Relaxed structures from a DFT study of Ga on W's site in free-standing monolayer 2H-WSe2

They can include metastable forms and reference structures, such as a clean host or a free molecule. Learned potentials proposed many of the starting structures, and made any amorphous part.

A slab (GaSe72W35, charge -1, net moment 2 μB), relaxed in HSE06:
108
Lattice="19.7233 0 0 -9.8616 17.0809 0 0 0 19" pbc="T T F"
Se 6.572 1.894 7.841
Se 9.862 1.896 7.837
Se 13.152 1.894 7.841
Se 4.927 4.746 7.84
Se 8.216 4.739 7.842
Se 11.507 4.739 7.842
Se 14.797 4.746 7.84
Se -1.651 4.823 7.809
Se 1.651 4.823 7.809
Se -3.291 7.612 7.837
Se 0 7.623 7.84
Se 3.292 7.612 7.837
Se 6.573 7.585 7.838
Se 9.862 7.582 7.838
Se 13.151 7.585 7.838
Se -4.923 10.431 7.832
Se -1.64 10.447 7.835
Se 1.641 10.447 7.835
Se 4.923 10.431 7.833
Se 8.21 10.421 7.842
Se 11.513 10.421 7.842
Se 9.862 13.245 7.831
Se -6.551 13.253 7.826
Se -3.278 13.275 7.842
Se 0 13.284 7.833
Se 3.278 13.276 7.842
Se 6.551 13.253 7.826
Se -4.88 16.105 7.807
Se -1.634 16.128 7.839
Se 1.634 16.128 7.839
Se 4.881 16.106 7.808
Se 3.263 1.884 7.87
Se 16.46 1.884 7.871
Se 0 2.013 7.879
Se -8.16 16.084 7.869
Se 8.161 16.085 7.871
W 9.862 0.001 9.5
W 4.932 2.85 9.5
W 8.22 2.839 9.5
W 11.504 2.839 9.501
W 14.791 2.85 9.501
W -1.664 2.995 9.502
W 1.664 2.995 9.502
W -3.287 5.724 9.501
W 0 5.732 9.501
W 3.287 5.724 9.501
W 6.57 5.691 9.5
W 9.862 5.688 9.5
W 13.154 5.691 9.501
W -4.932 8.544 9.5
W 4.932 8.544 9.5
W 8.216 8.525 9.5
W 11.508 8.524 9.5
W -1.647 8.56 9.5
W 1.647 8.56 9.5
W -6.55 11.371 9.5
W -3.283 11.378 9.5
W 0 11.393 9.5
W 3.283 11.378 9.5
W 6.55 11.371 9.5
W 9.862 11.365 9.5
W 8.201 14.123 9.499
W 11.522 14.123 9.499
W -4.918 14.229 9.5
W -1.634 14.229 9.5
W 1.635 14.229 9.5
W 4.918 14.229 9.5
W -6.462 17.023 9.5
W 6.463 17.024 9.5
Ga 9.863 17.032 9.497
W -3.277 17.068 9.5
W 3.278 17.068 9.5
Se 3.263 1.883 11.131
Se 16.46 1.884 11.131
Se 0 2.014 11.125
Se -8.162 16.086 11.127
Se 8.163 16.086 11.126
Se 6.572 1.894 11.16
Se 9.862 1.896 11.164
Se 13.152 1.894 11.16
Se 4.927 4.746 11.161
Se 8.216 4.739 11.159
Se 11.507 4.739 11.159
Se 14.797 4.746 11.161
Se -1.651 4.824 11.193
Se 1.652 4.824 11.193
Se -3.292 7.612 11.164
Se 0 7.624 11.162
Se 3.292 7.612 11.164
Se 6.573 7.585 11.162
Se 9.862 7.582 11.162
Se 13.151 7.585 11.162
Se -4.923 10.431 11.168
Se -1.64 10.447 11.166
Se 1.641 10.447 11.166
Se 4.923 10.431 11.168
Se 8.21 10.421 11.158
Se 11.513 10.421 11.157
Se 9.862 13.246 11.168
Se -6.551 13.254 11.173
Se -3.278 13.276 11.158
Se 0 13.284 11.167
Se 3.278 13.276 11.158
Se 6.552 13.254 11.173
Se -4.881 16.105 11.193
Se -1.634 16.128 11.162
Se 1.634 16.128 11.162
Se 4.881 16.105 11.193

A slab (GaSe72W35, charge -1), relaxed in HSE06:
108
Lattice="19.7233 0 0 -9.8616 17.0809 0 0 0 19" pbc="T T F"
Se 3.317 1.912 7.841
Se 6.59 1.897 7.846
Se 9.861 1.9 7.841
Se 13.133 1.897 7.846
Se 16.406 1.912 7.841
Se -1.651 4.752 7.833
Se 1.651 4.752 7.833
Se 4.938 4.756 7.847
Se 8.221 4.751 7.84
Se 11.502 4.751 7.84
Se 14.785 4.756 7.847
Se -3.284 7.59 7.837
Se 0 7.581 7.849
Se 3.284 7.59 7.837
Se 6.577 7.599 7.838
Se 9.862 7.604 7.845
Se 13.146 7.599 7.838
Se -4.915 10.424 7.843
Se -1.636 10.426 7.835
Se 1.636 10.426 7.834
Se 4.916 10.424 7.843
Se 8.22 10.457 7.84
Se 11.504 10.457 7.84
Se -6.494 13.239 7.792
Se 6.494 13.24 7.792
Se -3.258 13.272 7.841
Se 0 13.271 7.837
Se 3.259 13.272 7.841
Se -4.872 16.117 7.827
Se -1.625 16.124 7.833
Se 1.625 16.124 7.833
Se 4.872 16.117 7.827
Se 0 1.882 7.9
Se 9.862 13.369 7.892
Se -8.104 16.085 7.882
Se 8.105 16.085 7.881
W 3.422 0.035 9.507
W 16.302 0.036 9.506
W 1.71 2.889 9.511
W 4.948 2.855 9.505
W 8.227 2.853 9.503
W 11.496 2.854 9.503
W 14.776 2.855 9.505
W 18.013 2.889 9.511
W -3.281 5.708 9.504
W 0 5.681 9.506
W 3.281 5.708 9.504
W 6.584 5.707 9.503
W 9.862 5.701 9.502
W 13.139 5.707 9.502
W -4.927 8.531 9.502
W -1.646 8.539 9.503
W 1.646 8.539 9.503
W 4.927 8.531 9.502
W 8.213 8.558 9.5
W 11.51 8.558 9.5
W -6.555 11.389 9.5
W -3.267 11.374 9.501
W 0 11.374 9.501
W 3.268 11.375 9.501
W 6.556 11.389 9.5
W 9.862 11.405 9.498
W -8.038 14.173 9.498
W -4.904 14.209 9.502
W -1.625 14.23 9.502
W 1.626 14.23 9.501
W 4.905 14.209 9.501
W 8.039 14.174 9.497
W -3.25 17.061 9.503
W 0 17.077 9.502
W 3.25 17.062 9.503
Ga 9.863 17.068 9.533
Se 0 1.906 11.139
Se 9.862 13.37 11.101
Se -8.1 16.082 11.133
Se 8.1 16.082 11.133
Se 3.321 1.911 11.174
Se 6.592 1.896 11.161
Se 9.862 1.9 11.164
Se 13.131 1.896 11.161
Se 16.402 1.912 11.174
Se -1.653 4.758 11.181
Se 1.653 4.758 11.181
Se 4.94 4.758 11.161
Se 8.222 4.752 11.164
Se 11.501 4.752 11.164
Se 14.783 4.758 11.16
Se -3.285 7.592 11.168
Se 0 7.584 11.159
Se 3.286 7.592 11.168
Se 6.578 7.6 11.165
Se 9.862 7.605 11.156
Se 13.145 7.6 11.165
Se -4.916 10.425 11.158
Se -1.636 10.428 11.169
Se 1.637 10.428 11.169
Se 4.917 10.425 11.158
Se 8.221 10.459 11.159
Se 11.502 10.458 11.159
Se -6.497 13.24 11.208
Se 6.497 13.241 11.207
Se -3.258 13.272 11.162
Se 0 13.271 11.166
Se 3.259 13.272 11.161
Se -4.869 16.113 11.18
Se -1.624 16.123 11.171
Se 1.624 16.123 11.171
Se 4.869 16.114 11.179

A slab (GaSe72W35, charge -1), relaxed in HSE06:
108
Lattice="19.7233 0 0 -9.8616 17.0809 0 0 0 19" pbc="T T F"
Se 6.573 1.894 7.839
Se 9.862 1.896 7.836
Se 13.15 1.894 7.84
Se 4.927 4.746 7.839
Se 8.217 4.74 7.841
Se 11.507 4.74 7.841
Se 14.796 4.745 7.84
Se -1.65 4.82 7.807
Se 1.65 4.82 7.807
Se -3.292 7.61 7.836
Se 0 7.62 7.84
Se 3.292 7.611 7.835
Se 6.573 7.586 7.837
Se 9.862 7.583 7.837
Se 13.15 7.586 7.837
Se -4.923 10.431 7.832
Se -1.64 10.445 7.834
Se 1.641 10.445 7.834
Se 4.923 10.431 7.832
Se 8.21 10.423 7.841
Se 11.512 10.423 7.841
Se 9.862 13.248 7.83
Se -6.551 13.256 7.827
Se -3.277 13.274 7.841
Se 0 13.282 7.833
Se 3.277 13.275 7.841
Se 6.551 13.255 7.827
Se -4.877 16.105 7.806
Se -1.633 16.126 7.838
Se 1.633 16.127 7.838
Se 4.878 16.106 7.808
Se 3.264 1.886 7.869
Se 16.459 1.885 7.869
Se 0.001 2.007 7.878
Se -8.158 16.089 7.871
Se 8.156 16.088 7.87
W 9.862 0 9.5
W 4.934 2.848 9.499
W 8.219 2.84 9.499
W 11.504 2.84 9.5
W 14.789 2.848 9.5
W -1.67 2.995 9.501
W 1.669 2.996 9.501
W -3.286 5.722 9.5
W 0 5.726 9.5
W 3.286 5.722 9.5
W 6.57 5.692 9.499
W 9.862 5.688 9.499
W 13.153 5.692 9.5
W -4.933 8.544 9.499
W 4.932 8.544 9.499
W 8.216 8.526 9.499
W 11.508 8.526 9.499
W -1.648 8.558 9.5
W 1.648 8.558 9.5
W -6.551 11.373 9.499
W -3.282 11.377 9.499
W 0 11.391 9.499
W 3.283 11.378 9.499
W 6.551 11.372 9.499
W 9.861 11.366 9.499
W 8.203 14.127 9.498
W 11.521 14.127 9.498
W -4.915 14.229 9.499
W -1.634 14.228 9.499
W 1.634 14.227 9.499
W 4.915 14.229 9.499
W -6.46 17.024 9.498
W 6.461 17.024 9.499
Ga 9.86 17.035 9.496
W -3.275 17.068 9.499
W 3.275 17.068 9.5
Se 3.265 1.885 11.13
Se 16.458 1.885 11.131
Se 0.001 2.01 11.125
Se -8.159 16.091 11.123
Se 8.159 16.089 11.125
Se 6.574 1.894 11.16
Se 9.862 1.896 11.163
Se 13.149 1.894 11.16
Se 4.927 4.746 11.16
Se 8.217 4.74 11.158
Se 11.507 4.74 11.158
Se 14.796 4.746 11.16
Se -1.651 4.821 11.194
Se 1.651 4.821 11.194
Se -3.292 7.611 11.164
Se 0 7.621 11.16
Se 3.292 7.611 11.163
Se 6.573 7.586 11.161
Se 9.862 7.583 11.161
Se 13.15 7.586 11.162
Se -4.923 10.431 11.166
Se -1.64 10.445 11.165
Se 1.641 10.445 11.165
Se 4.923 10.431 11.166
Se 8.21 10.423 11.157
Se 11.512 10.423 11.157
Se 9.862 13.248 11.168
Se -6.552 13.256 11.171
Se -3.277 13.274 11.158
Se 0 13.282 11.166
Se 3.277 13.275 11.158
Se 6.552 13.256 11.171
Se -4.878 16.105 11.192
Se -1.633 16.126 11.161
Se 1.633 16.126 11.161
Se 4.879 16.105 11.191

A slab (GaSe72W35, charge -2, net moment 1 μB), relaxed in r2SCAN+rVV10:
108
Lattice="19.7951 0 0 -9.8975 17.143 0 0 0 19" pbc="T T F"
Se 3.314 1.913 7.839
Se 6.608 1.901 7.841
Se 9.905 1.901 7.835
Se 13.208 1.896 7.838
Se -1.649 4.836 7.798
Se 1.662 4.816 7.817
Se 4.952 4.771 7.84
Se 8.253 4.759 7.837
Se 11.556 4.756 7.84
Se 14.86 4.756 7.838
Se -3.299 7.635 7.836
Se 0.005 7.643 7.838
Se 3.302 7.635 7.83
Se 6.6 7.617 7.837
Se 9.902 7.615 7.837
Se 13.203 7.614 7.835
Se -4.94 10.472 7.832
Se -1.648 10.482 7.83
Se 1.642 10.48 7.832
Se 4.936 10.464 7.83
Se 8.242 10.468 7.84
Se 11.555 10.469 7.841
Se -6.57 13.31 7.815
Se -3.292 13.329 7.841
Se -0.005 13.328 7.83
Se 3.28 13.316 7.837
Se 6.556 13.294 7.815
Se 9.898 13.317 7.84
Se -4.915 16.178 7.815
Se -1.642 16.184 7.832
Se 1.635 16.182 7.836
Se 4.884 16.152 7.796
Se 16.542 1.878 7.878
Se 0.012 1.995 7.882
Se 8.172 16.132 7.876
Se -8.209 16.167 7.878
W 3.402 0.01 9.499
W 11.556 2.847 9.5
W 4.956 2.861 9.5
W 8.26 2.855 9.5
W 14.857 2.851 9.5
W -1.643 3.013 9.502
W 1.726 2.959 9.501
W -3.288 5.737 9.5
W -0.002 5.743 9.501
W 3.296 5.749 9.501
W 6.605 5.716 9.501
W 9.903 5.711 9.5
W 13.209 5.711 9.5
W -4.947 8.575 9.5
W -1.649 8.589 9.5
W 1.657 8.587 9.5
W 4.946 8.572 9.5
W 8.249 8.564 9.5
W 11.555 8.562 9.5
W -6.573 11.425 9.5
W -3.292 11.421 9.5
W -0.004 11.43 9.5
W 3.289 11.414 9.5
W 6.566 11.413 9.5
W 9.897 11.42 9.5
W 8.195 14.168 9.499
W 11.59 14.192 9.499
W -4.943 14.282 9.5
W -1.64 14.283 9.5
W 1.634 14.275 9.5
W 4.923 14.272 9.499
Ga -9.887 17.135 9.497
W -3.284 17.122 9.5
W -0.003 17.139 9.5
W 3.285 17.121 9.5
W 6.465 17.058 9.499
Se 16.541 1.877 11.123
Se 0.011 1.998 11.122
Se 8.174 16.134 11.119
Se -8.212 16.17 11.118
Se 3.314 1.911 11.16
Se 6.608 1.901 11.159
Se 9.905 1.901 11.165
Se 13.208 1.895 11.162
Se -1.649 4.837 11.204
Se 1.662 4.816 11.184
Se 4.952 4.77 11.16
Se 8.253 4.759 11.163
Se 11.556 4.756 11.16
Se 14.859 4.755 11.162
Se -3.299 7.636 11.165
Se 0.005 7.643 11.163
Se 3.302 7.635 11.171
Se 6.6 7.617 11.164
Se 9.902 7.615 11.163
Se 13.203 7.614 11.165
Se -4.94 10.473 11.168
Se -1.648 10.482 11.171
Se 1.642 10.48 11.169
Se 4.936 10.465 11.171
Se 8.242 10.469 11.16
Se 11.555 10.469 11.159
Se -6.571 13.31 11.184
Se -3.292 13.329 11.159
Se -0.004 13.328 11.17
Se 3.28 13.316 11.162
Se 6.557 13.295 11.184
Se 9.898 13.318 11.159
Se -4.916 16.178 11.184
Se -1.643 16.184 11.169
Se 1.635 16.182 11.165
Se 4.885 16.152 11.203

A slab (GaSe72W35, charge -2, net moment 1 μB), relaxed in HSE06:
108
Lattice="19.7233 0 0 -9.8616 17.0809 0 0 0 19" pbc="T T F"
Se 3.305 1.908 7.842
Se 6.585 1.895 7.844
Se 9.868 1.895 7.838
Se 13.158 1.89 7.841
Se 8.223 4.743 7.839
Se 11.513 4.74 7.843
Se 14.804 4.74 7.841
Se -1.645 4.82 7.802
Se 1.656 4.798 7.822
Se 4.934 4.756 7.842
Se -3.289 7.609 7.838
Se 0.003 7.616 7.84
Se 3.289 7.609 7.832
Se 6.575 7.591 7.839
Se 9.865 7.588 7.84
Se 13.154 7.587 7.838
Se -4.924 10.435 7.835
Se -1.643 10.445 7.833
Se 1.635 10.443 7.835
Se 4.916 10.427 7.832
Se 8.21 10.429 7.843
Se 11.512 10.43 7.844
Se 6.533 13.246 7.822
Se -6.551 13.263 7.82
Se -3.283 13.282 7.844
Se -0.006 13.281 7.833
Se 3.267 13.269 7.84
Se 9.862 13.264 7.842
Se -4.9 16.122 7.82
Se -1.638 16.126 7.834
Se 1.627 16.124 7.839
Se 4.864 16.095 7.802
Se 16.479 1.873 7.882
Se 0.011 1.994 7.882
Se -8.179 16.108 7.877
Se 8.139 16.072 7.88
W 3.387 0.017 9.499
W 8.231 2.846 9.499
W 11.512 2.838 9.5
W 14.799 2.843 9.5
W 1.722 2.945 9.5
W 4.94 2.854 9.499
W -1.638 3.002 9.501
W -3.279 5.718 9.5
W -0.003 5.724 9.5
W 3.285 5.731 9.499
W 6.581 5.697 9.499
W 9.866 5.691 9.499
W 13.16 5.692 9.5
W -4.931 8.545 9.499
W 4.927 8.542 9.499
W 8.218 8.533 9.499
W 11.512 8.529 9.499
W -1.643 8.559 9.499
W 1.649 8.556 9.499
W -6.55 11.383 9.5
W -3.282 11.381 9.499
W -0.006 11.39 9.499
W 3.276 11.374 9.5
W 6.541 11.37 9.5
W 9.86 11.374 9.5
W 8.172 14.117 9.5
W 11.54 14.138 9.499
W -4.927 14.232 9.499
W -1.636 14.232 9.5
W 1.627 14.224 9.5
W 4.902 14.221 9.5
W 6.442 16.998 9.5
Ga -9.841 17.069 9.498
W -3.272 17.061 9.499
W -0.005 17.078 9.5
W 3.27 17.061 9.5
Se 16.479 1.873 11.119
Se 0.012 1.995 11.12
Se -8.18 16.11 11.119
Se 8.14 16.073 11.118
Se 3.305 1.907 11.157
Se 6.585 1.895 11.154
Se 9.868 1.895 11.161
Se 13.158 1.89 11.159
Se 8.223 4.743 11.159
Se 11.513 4.74 11.156
Se 14.804 4.74 11.159
Se -1.645 4.821 11.198
Se 1.656 4.798 11.177
Se 4.934 4.756 11.156
Se -3.289 7.61 11.161
Se 0.004 7.616 11.159
Se 3.289 7.609 11.167
Se 6.575 7.59 11.159
Se 9.865 7.588 11.159
Se 13.154 7.587 11.161
Se -4.924 10.435 11.164
Se -1.644 10.445 11.166
Se 1.635 10.443 11.164
Se 4.916 10.427 11.167
Se 8.21 10.429 11.156
Se 11.512 10.43 11.155
Se 6.534 13.246 11.178
Se -6.551 13.263 11.179
Se -3.283 13.282 11.155
Se -0.006 13.281 11.166
Se 3.267 13.269 11.159
Se 9.862 13.264 11.157
Se -4.901 16.122 11.179
Se -1.638 16.127 11.165
Se 1.627 16.124 11.161
Se 4.864 16.094 11.198

A slab (GaSe72W35, charge +1, net moment 2 μB), relaxed in rev-vdW-DF2:
108
Lattice="19.8263 0 0 -9.9132 17.1701 0 0 0 19" pbc="T T F"
Se 3.302 1.912 7.828
Se 6.619 1.91 7.817
Se 9.915 1.91 7.814
Se 13.219 1.908 7.82
Se 16.556 1.889 7.848
Se 0 2.024 7.847
Se -1.66 4.846 7.779
Se 1.664 4.834 7.79
Se 4.964 4.775 7.82
Se 8.265 4.77 7.82
Se 11.568 4.768 7.823
Se 14.871 4.768 7.82
Se -3.311 7.645 7.82
Se 3.312 7.644 7.816
Se 6.613 7.628 7.814
Se 9.915 7.627 7.82
Se 13.216 7.628 7.814
Se 0.002 7.654 7.823
Se -4.95 10.484 7.816
Se -1.65 10.497 7.812
Se 1.648 10.495 7.813
Se 4.949 10.479 7.816
Se 8.26 10.484 7.819
Se 11.569 10.483 7.817
Se -6.569 13.319 7.792
Se -3.291 13.347 7.82
Se 3.285 13.341 7.822
Se 6.558 13.311 7.789
Se -0.003 13.35 7.812
Se 9.909 13.354 7.827
Se -4.905 16.2 7.792
Se -1.642 16.215 7.816
Se 1.637 16.215 7.819
Se 4.885 16.185 7.778
Se 8.157 16.157 7.843
Se -8.195 16.178 7.85
W 9.91 0.008 9.501
Ga 19.806 0.012 9.489
W 4.968 2.865 9.5
W 8.269 2.86 9.502
W 11.565 2.855 9.502
W 14.872 2.86 9.501
W -1.67 3.018 9.501
W 1.709 2.987 9.499
W -3.301 5.736 9.501
W -0.003 5.74 9.501
W 3.307 5.743 9.501
W 6.612 5.729 9.502
W 9.916 5.722 9.503
W 13.223 5.727 9.502
W -1.656 8.601 9.501
W 1.659 8.599 9.501
W 4.965 8.58 9.501
W 8.258 8.579 9.501
W 11.571 8.579 9.501
W 14.862 8.583 9.501
W -6.598 11.437 9.499
W -3.298 11.439 9.5
W -0.001 11.447 9.501
W 3.296 11.434 9.5
W 6.593 11.435 9.5
W 9.916 11.435 9.499
W -8.191 14.223 9.497
W 8.181 14.197 9.497
W -4.946 14.303 9.498
W -1.643 14.307 9.5
W 1.636 14.304 9.5
W 4.94 14.303 9.499
W 6.464 17.107 9.498
W -6.5 17.152 9.497
W -3.29 17.165 9.5
W 3.295 17.161 9.501
Se 0 2.023 11.15
Se -8.199 16.181 11.139
Se 8.163 16.16 11.146
Se 3.301 1.91 11.169
Se 6.617 1.908 11.184
Se 9.915 1.91 11.19
Se 13.22 1.907 11.183
Se 16.557 1.887 11.152
Se -1.66 4.846 11.222
Se 1.664 4.833 11.21
Se 4.963 4.774 11.182
Se 8.265 4.77 11.184
Se 11.568 4.768 11.182
Se 14.872 4.768 11.183
Se -3.31 7.645 11.183
Se 3.312 7.644 11.186
Se 6.613 7.629 11.19
Se 9.915 7.628 11.183
Se 13.217 7.629 11.19
Se 0.002 7.654 11.179
Se -4.951 10.486 11.184
Se -1.651 10.498 11.189
Se 1.648 10.496 11.189
Se 4.949 10.481 11.186
Se 8.26 10.486 11.182
Se 11.569 10.485 11.183
Se -6.57 13.321 11.204
Se -3.293 13.348 11.179
Se 3.286 13.342 11.178
Se 6.56 13.313 11.208
Se -0.003 13.351 11.189
Se 9.909 13.357 11.168
Se -4.908 16.2 11.205
Se -1.643 16.215 11.185
Se 1.637 16.214 11.182
Se 4.888 16.185 11.221

A slab (GaSe72W35, net moment 3 μB), relaxed in rev-vdW-DF2:
108
Lattice="19.8263 0 0 -9.9132 17.1701 0 0 0 19" pbc="T T F"
Se 3.295 1.903 7.838
Se 6.613 1.908 7.819
Se 9.913 1.91 7.815
Se 13.214 1.908 7.818
Se 16.532 1.903 7.837
Se -1.661 4.83 7.791
Se 1.662 4.829 7.792
Se 4.959 4.773 7.82
Se 8.262 4.77 7.82
Se 11.565 4.77 7.819
Se 14.868 4.773 7.819
Se -3.308 7.644 7.816
Se 3.309 7.643 7.816
Se 6.611 7.63 7.815
Se 9.913 7.631 7.82
Se 13.216 7.63 7.815
Se 0 7.65 7.822
Se -4.948 10.483 7.816
Se -1.648 10.495 7.813
Se 1.649 10.495 7.813
Se 4.948 10.483 7.816
Se 8.259 10.489 7.819
Se 11.568 10.489 7.819
Se -6.561 13.316 7.791
Se -3.288 13.345 7.821
Se 3.288 13.345 7.821
Se 6.562 13.316 7.791
Se 0 13.35 7.813
Se 9.914 13.366 7.837
Se -8.175 16.167 7.849
Se -4.899 16.195 7.791
Se -1.639 16.214 7.816
Se 1.639 16.214 7.815
Se 4.9 16.194 7.79
Se 8.176 16.167 7.849
Se 0 2.005 7.851
Ga 0.001 0.001 9.499
W 9.913 0.004 9.5
W 4.964 2.866 9.501
W 8.265 2.86 9.5
W 11.562 2.86 9.499
W 14.863 2.866 9.5
W -1.688 2.983 9.501
W 1.689 2.982 9.501
W -3.304 5.743 9.5
W 0 5.742 9.5
W 3.305 5.743 9.5
W 6.609 5.728 9.5
W 9.913 5.723 9.5
W 13.218 5.728 9.5
W -1.656 8.597 9.5
W 1.657 8.597 9.5
W 4.96 8.583 9.5
W 8.257 8.583 9.5
W 11.569 8.583 9.5
W 14.866 8.583 9.5
W -6.592 11.437 9.5
W -3.296 11.437 9.5
W 0 11.447 9.5
W 3.296 11.437 9.5
W 6.592 11.437 9.5
W 9.913 11.439 9.5
W -8.174 14.217 9.5
W 8.174 14.217 9.5
W -4.941 14.299 9.5
W -1.639 14.306 9.5
W 1.64 14.306 9.499
W 4.941 14.299 9.499
W -6.486 17.141 9.5
W 6.486 17.141 9.5
W -3.287 17.161 9.5
W 3.287 17.161 9.499
Se 8.177 16.168 11.149
Se 3.295 1.902 11.164
Se 6.614 1.908 11.181
Se 9.914 1.91 11.184
Se 13.213 1.908 11.18
Se 16.531 1.902 11.163
Se 0 2.006 11.152
Se -1.662 4.83 11.209
Se 1.662 4.83 11.21
Se 4.959 4.773 11.181
Se 8.262 4.77 11.18
Se 11.565 4.77 11.18
Se 14.868 4.773 11.181
Se -3.309 7.644 11.184
Se 3.309 7.644 11.184
Se 6.611 7.63 11.185
Se 9.914 7.631 11.18
Se 13.216 7.63 11.185
Se 0 7.651 11.179
Se -4.948 10.483 11.184
Se -1.648 10.495 11.186
Se 1.649 10.495 11.186
Se 4.948 10.483 11.184
Se 8.259 10.489 11.181
Se 11.568 10.489 11.181
Se -6.561 13.316 11.209
Se -3.287 13.345 11.178
Se 3.288 13.345 11.178
Se 6.561 13.316 11.209
Se 0 13.35 11.186
Se 9.913 13.366 11.163
Se -8.176 16.168 11.15
Se -4.899 16.194 11.209
Se -1.639 16.214 11.184
Se 1.639 16.214 11.183
Se 4.899 16.194 11.208

A slab (GaSe72W35, charge -1, net moment 2 μB), relaxed in rev-vdW-DF2:
108
Lattice="19.8263 0 0 -9.9132 17.1701 0 0 0 19" pbc="T T F"
Se 3.296 1.902 7.841
Se 6.612 1.903 7.823
Se 9.913 1.907 7.818
Se 13.214 1.903 7.822
Se 16.53 1.902 7.84
Se -1.658 4.828 7.788
Se 1.658 4.828 7.788
Se 4.955 4.773 7.823
Se 8.26 4.768 7.822
Se 11.566 4.768 7.822
Se 14.872 4.773 7.822
Se -3.306 7.644 7.816
Se 0 7.649 7.824
Se 3.306 7.644 7.816
Se 6.608 7.63 7.818
Se 9.913 7.632 7.822
Se 13.218 7.63 7.818
Se -4.945 10.482 7.816
Se -1.647 10.494 7.813
Se 1.647 10.494 7.813
Se 4.945 10.482 7.816
Se 8.256 10.491 7.823
Se 11.571 10.491 7.823
Se -6.558 13.317 7.788
Se -3.287 13.343 7.824
Se 0 13.347 7.813
Se 3.287 13.343 7.823
Se 6.558 13.316 7.787
Se 9.913 13.364 7.841
Se -4.899 16.189 7.789
Se -1.638 16.209 7.817
Se 1.638 16.209 7.816
Se 4.899 16.189 7.788
Se 0.001 1.991 7.86
Se -8.183 16.171 7.859
Se 8.184 16.171 7.858
W 9.913 -0.001 9.5
W 4.961 2.863 9.501
W 8.265 2.857 9.501
W 11.562 2.857 9.5
W 14.865 2.863 9.5
W -1.69 2.987 9.5
W 1.69 2.988 9.501
W -3.296 5.747 9.5
W 0 5.739 9.5
W 3.296 5.747 9.501
W 6.607 5.727 9.501
W 9.913 5.723 9.5
W 13.219 5.727 9.5
W -4.956 8.584 9.5
W -1.656 8.598 9.5
W 1.657 8.598 9.5
W 4.956 8.584 9.5
W 8.257 8.583 9.5
W 11.57 8.583 9.5
W -6.582 11.44 9.5
W -3.293 11.434 9.501
W 0 11.445 9.5
W 3.294 11.434 9.5
W 6.582 11.439 9.5
W 9.913 11.442 9.5
W -8.168 14.21 9.5
W 8.168 14.21 9.499
W -4.94 14.297 9.5
W -1.637 14.303 9.501
W 1.637 14.303 9.5
W 4.94 14.297 9.5
W -6.477 17.139 9.5
W -3.285 17.15 9.501
W 3.286 17.15 9.5
W 6.477 17.139 9.499
Ga 9.913 17.167 9.496
Se 0 1.992 11.141
Se -8.186 16.173 11.137
Se 8.185 16.172 11.138
Se 3.296 1.902 11.16
Se 6.613 1.903 11.178
Se 9.913 1.907 11.183
Se 13.214 1.903 11.178
Se 16.53 1.902 11.159
Se -1.658 4.829 11.212
Se 1.658 4.829 11.213
Se 4.954 4.773 11.178
Se 8.26 4.768 11.179
Se 11.567 4.768 11.178
Se 14.872 4.773 11.178
Se -3.306 7.644 11.184
Se 0 7.649 11.177
Se 3.306 7.644 11.185
Se 6.609 7.63 11.183
Se 9.913 7.632 11.179
Se 13.218 7.63 11.183
Se -4.945 10.482 11.185
Se -1.647 10.494 11.187
Se 1.647 10.494 11.187
Se 4.945 10.482 11.184
Se 8.256 10.492 11.178
Se 11.57 10.491 11.178
Se -6.558 13.317 11.213
Se -3.287 13.343 11.177
Se 0 13.347 11.187
Se 3.287 13.343 11.177
Se 6.558 13.317 11.212
Se 9.913 13.365 11.158
Se -4.9 16.189 11.212
Se -1.638 16.209 11.184
Se 1.639 16.209 11.184
Se 4.9 16.189 11.211
